Computed properties of MnPtAg (I4mm)

This crystal was built from TiNiAg (I4mm; itself a constructed crystal) by replacing Ni by Pt, then replacing Ti by Mn.

Structure relaxed by PBEsol in our DFT code. Relaxed separately: the hybrid HSE06 (our DFT code) and the machine-learned potential MACE-MPA-0.

Computing times, on virtual CPUs of a shared AMD EPYC server
Method | k-points | One run
PBEsol (our DFT code) | 11×11×11 | 37 s on 1 CPU
OFR2 (VASP) | 11×11×11 | not given
HSE06 (our DFT code) | 9×9×9 | 38 s on 6 CPUs
RPA@PBEsol (VASP) | n/a | not given
MACE-MPA-0 | n/a | under 1 s on 1 CPU
PBEsol+DMFT (w2dynamics) | 20×20×20 | not given
One run is the wall time to compute the 3-atom cell from scratch, at fixed geometry with those k-points, plus any analysis of its bands, orbitals and charges, which differs between methods. The RPA's time for a cell covers about twenty starts of its program, on the primitive cell and several k-meshes, which count as one run. DMFT's k-points and times are for primitive cells, which can have fewer atoms, and one run covers its bands and all the iterations of its loop.

The formation energy's elemental references include antiferromagnetic fcc Mn. HSE06 tends to make a metal's bands too wide and its moments too large, so a GGA is often nearer to measurement. The density of states is a broadened average over interpolated bands, and can be 20% or more from the value at the Fermi level itself. Bulk MnPtAg was computed with parallel spins. At its relaxed geometry under PBEsol, the lower of two antiparallel starts ends within 15 meV per magnetic atom, so the true order is left open.

data_MnPtAg
_symmetry_space_group_name_H-M 'I4mm'
_symmetry_Int_Tables_number 107
_cell_length_a 3.165
_cell_length_b 3.165
_cell_length_c 9.123
_cell_angle_alpha 90
_cell_angle_beta 90
_cell_angle_gamma 90
loop_
_atom_site_label
_atom_site_fract_x
_atom_site_fract_y
_atom_site_fract_z
Mn1 0 0 0.9907
Pt1 0 0 0.6341
Ag1 0 0 0.3196

Property | Method and value
Formation energy (eV/atom) | PBEsol gives 0.002, HSE06 gives −0.335, MACE-MPA-0 gives −0.106
Spin moment per atom (μB) | PBEsol gives 1.36, HSE06 gives 1.54
Volume per atom (Å³) | PBEsol gives 15.24, HSE06 gives 16.35, MACE-MPA-0 gives 16.35
Density of states at E_F (states/eV per atom) | PBEsol gives 0.50, HSE06 gives 0.29

It has no band gap in PBEsol, and the states at the Fermi level are mainly Mn d and Pt d. It has none in HSE06 either. LDA in the program VASP disagrees on the formation energy, giving 0.135 eV/atom. r2SCAN in our DFT code has no result, as it relaxes the crystal to another structure. The hybrid HISS in our DFT code has no result, as it relaxes the crystal to another structure. Dynamical mean-field theory (PBEsol+DMFT in w2dynamics; U = 6 eV and J = 0.76 eV on Mn d) describes the paramagnet at 600 K. Such results depend on U and J. The paramagnet is a bad metal, in which d electrons of Mn scatter too strongly to form quasiparticles, so it has no mass enhancement. It has unscreened d moments of up to 3.9 μB.

At 0 K, PBEsol finds it unstable against strain. The RPA's numerical error is about 5 meV per atom in a crystal with a clear gap and 15 in one without (40 in a magnetic metal), or at times three times that, so it doesn't resolve smaller differences. Its formation energies count from magnetic elements whose own energies can be 0.1 to 0.2 eV per atom off. In RPA@PBEsol (VASP), at the PBEsol geometry and so with some strain energy, this crystal's formation energy from the elements is −0.194 eV/atom.